Relaxed point defects in Hf5ZrN5 (C2/m)

Each is one defect in a periodic cell, named by the atoms that it adds and removes. Nearby atoms may have rearranged, and its site needn't be the most stable one. Unless it was free, the lattice is the bulk crystal's, which may come from another functional.

Ga in place of one Hf atom (GaHf29N30Zr6), relaxed in r2SCAN:
66
Lattice="-3.0138 6.8659 -6.0435 -6.0276 0 -12.0871 -10.1001 0 -0.0016" pbc="T T T"
Hf -18.124 4.629 -16.097
N -13.036 4.578 -16.108
Zr -15.117 4.561 -15.099
N -10.056 4.594 -15.117
Hf -12.093 4.577 -14.113
N -7.075 4.563 -14.116
Hf -14.087 2.238 -13.097
N -9.023 2.27 -13.08
N -14.082 4.552 -13.085
Hf -9.022 4.568 -13.1
Hf -11.078 2.291 -12.088
Hf -6.028 4.536 -12.087
Hf -13.121 0 -11.053
N -8.18 0 -11.059
Hf -8.068 2.238 -11.078
N -13.132 2.27 -11.096
Hf -13.134 4.568 -11.075
N -8.073 4.552 -11.091
Hf -15.11 2.236 -10.054
N -10.022 2.288 -10.065
N -15.08 4.563 -10.06
Hf -10.062 4.577 -10.063
Hf -10.111 0 -10.031
N -15.011 0 -9.927
Zr -12.103 2.305 -9.055
N -7.042 2.272 -9.074
N -12.099 4.594 -9.059
Zr -7.039 4.561 -9.077
N -12.108 0 -9.043
Zr -7.038 0 -9.043
N -9.115 0 -8.073
Hf -9.079 2.289 -8.069
N -4.062 2.303 -8.072
N -9.119 4.578 -8.068
Hf -4.031 4.629 -8.079
Hf -3.986 0 -7.982
Hf -11.055 0 -7.052
Hf -6.008 2.298 -7.057
Hf -11.074 4.628 -7.054
N -6.014 0 -7.035
N -11.068 2.314 -7.042
N -6.009 4.596 -7.036
Hf -8.064 0 -6.044
Hf -3.014 2.33 -6.044
Hf -8.064 4.575 -6.044
N -10.114 0 -5.054
N -10.118 4.596 -5.052
Hf -5.073 0 -5.037
Hf -10.12 2.298 -5.032
N -5.059 2.314 -5.047
Hf -5.054 4.628 -5.035
Hf -12.142 0 -4.107
N -7.013 0 -4.016
N -12.066 2.303 -4.017
Hf -7.049 2.289 -4.02
Zr -9.09 0 -3.045
N -4.02 0 -3.046
N -9.085 2.272 -3.015
Zr -4.025 2.305 -3.034
N -1.116 0 -2.162
Hf -6.016 0 -2.058
Hf -1.018 2.236 -2.035
N -6.106 2.288 -2.024
N -7.947 0 -1.03
Hf -3.007 0 -1.036
Ga 0 0 0

Ga in place of one Zr atom (GaHf30N30Zr5), relaxed in r2SCAN:
66
Lattice="-3.0138 6.8659 -6.0435 -6.0276 0 -12.0871 -10.1001 0 -0.0016" pbc="T T T"
Hf -18.119 4.582 -16.098
N -13.04 4.582 -16.097
Zr -15.106 4.587 -15.108
N -10.056 4.677 -15.108
Hf -7.045 2.296 -14.102
Hf -12.093 4.582 -14.119
N -7.071 4.582 -14.118
Hf -14.071 2.289 -13.106
N -9.039 2.289 -13.087
N -14.078 4.58 -13.079
Hf -9.019 4.581 -13.1
Hf -11.064 2.288 -12.08
Hf -6.034 4.581 -12.093
Hf -13.114 0.002 -11.074
N -13.119 2.29 -11.094
Hf -8.079 2.289 -11.072
Hf -13.127 4.581 -11.069
N -8.058 4.581 -11.085
N -8 0.002 -10.98
Hf -10.053 0.002 -10.073
Hf -15.105 2.288 -10.054
N -10.026 2.288 -10.054
N -15.082 4.575 -10.058
Hf -10.052 4.574 -10.07
N -5.045 0.002 -10.034
N -12.092 0.002 -9.066
Ga -7.042 0.002 -9.064
N -7.042 2.194 -9.064
Zr -12.092 2.283 -9.065
N -12.092 4.578 -9.065
Zr -7.042 4.596 -9.064
N -9.039 0.002 -8.094
Hf -4.031 0.002 -8.055
Hf -9.079 2.288 -8.076
N -4.058 2.288 -8.075
N -9.103 4.575 -8.073
Hf -4.031 4.575 -8.059
Hf -11.07 0.002 -7.056
N -6.083 0.002 -7.148
Hf -6.005 2.289 -7.057
Hf -11.057 4.581 -7.062
N -11.064 2.291 -7.036
N -6.025 4.581 -7.044
Hf -8.058 0.002 -6.038
Hf -3.02 2.289 -6.049
Hf -8.05 4.582 -6.036
N -10.096 0.002 -5.061
N -10.105 4.58 -5.051
Hf -5.056 0.002 -5.022
Hf -10.113 2.289 -5.025
N -5.045 2.289 -5.042
Hf -5.065 4.581 -5.029
Hf -12.083 0.002 -4.012
N -7.019 0.002 -4.021
N -12.068 2.295 -4.014
Hf -7.039 2.296 -4.026
Zr -9.078 0.002 -3.021
N -4.028 0.002 -3.022
N -9.078 2.292 -3.022
Zr -4.028 2.274 -3.021
Hf -6.073 0.002 -2.031
N -1.037 0.002 -2.021
N -6.089 2.295 -2.029
N -8.061 0.002 -0.982
Hf -3.001 0.002 -1.019
Hf -10.099 0.002 -0.006

Ga in place of one N atom (GaHf30N29Zr6), relaxed in r2SCAN:
66
Lattice="-3.0138 6.8659 -6.0435 -6.0276 0 -12.0871 -10.1001 0 -0.0016" pbc="T T T"
N -13.039 4.568 -16.107
Zr -15.115 4.589 -15.113
N -10.083 4.552 -15.095
N -7.062 4.535 -14.087
Hf -12.108 4.568 -14.11
Hf -14.076 2.273 -13.093
N -9.044 2.296 -13.081
N -14.091 4.569 -13.08
Hf -9.019 4.589 -13.098
Hf -11.057 2.322 -12.093
Hf -6.031 4.571 -12.086
Hf -12.927 0 -11.163
N -8.108 0 -11.1
N -13.087 2.326 -11.107
Hf -8.065 2.282 -11.076
Hf -13.125 4.592 -11.074
N -8.067 4.572 -11.08
Ga -15.108 0 -10.137
Hf -10.062 0 -10.064
N -10.026 2.298 -10.063
N -15.082 4.633 -10.059
Hf -10.057 4.58 -10.058
Hf -5.001 2.448 -10.021
N -12.061 0 -9.055
Zr -12.101 2.277 -9.069
N -7.069 2.314 -9.052
N -12.089 4.568 -9.072
Zr -7.054 4.581 -9.06
Zr -7.165 0 -8.976
Hf -9.094 2.298 -8.067
N -9.114 4.571 -8.068
Hf -4.024 4.585 -8.06
N -9.168 0 -8.045
N -4.048 2.33 -8.043
Hf -3.964 0 -7.915
Hf -6.006 2.277 -7.054
Hf -11.079 0 -7.05
N -6.041 0 -7.003
N -11.077 2.297 -7.037
Hf -11.062 4.593 -7.05
N -6.03 4.57 -7.037
Hf -8.079 0 -6.02
Hf -3.017 2.294 -6.042
Hf -8.043 4.544 -6.05
N -10.112 0 -5.055
N -10.073 4.54 -5.064
Hf -5.074 0 -5.025
Hf -10.111 2.274 -5.03
N -5.053 2.294 -5.036
Hf -5.052 4.584 -5.033
Hf -12.109 0 -4.042
N -7.016 0 -4.014
N -12.068 2.233 -4.015
Hf -7.044 2.286 -4.014
Hf -1.988 4.418 -3.977
Zr -9.073 0 -3.047
N -4.033 0 -3.03
N -9.075 2.298 -3.029
Zr -4.04 2.285 -3.017
Hf -6.048 0 -2.05
N -1.09 0 -2.101
N -6.1 2.295 -2.024
Hf -1.01 2.281 -2.016
N -8.015 0 -1.04
Hf -3.024 0 -1.022
Hf -10.193 0 -0.202
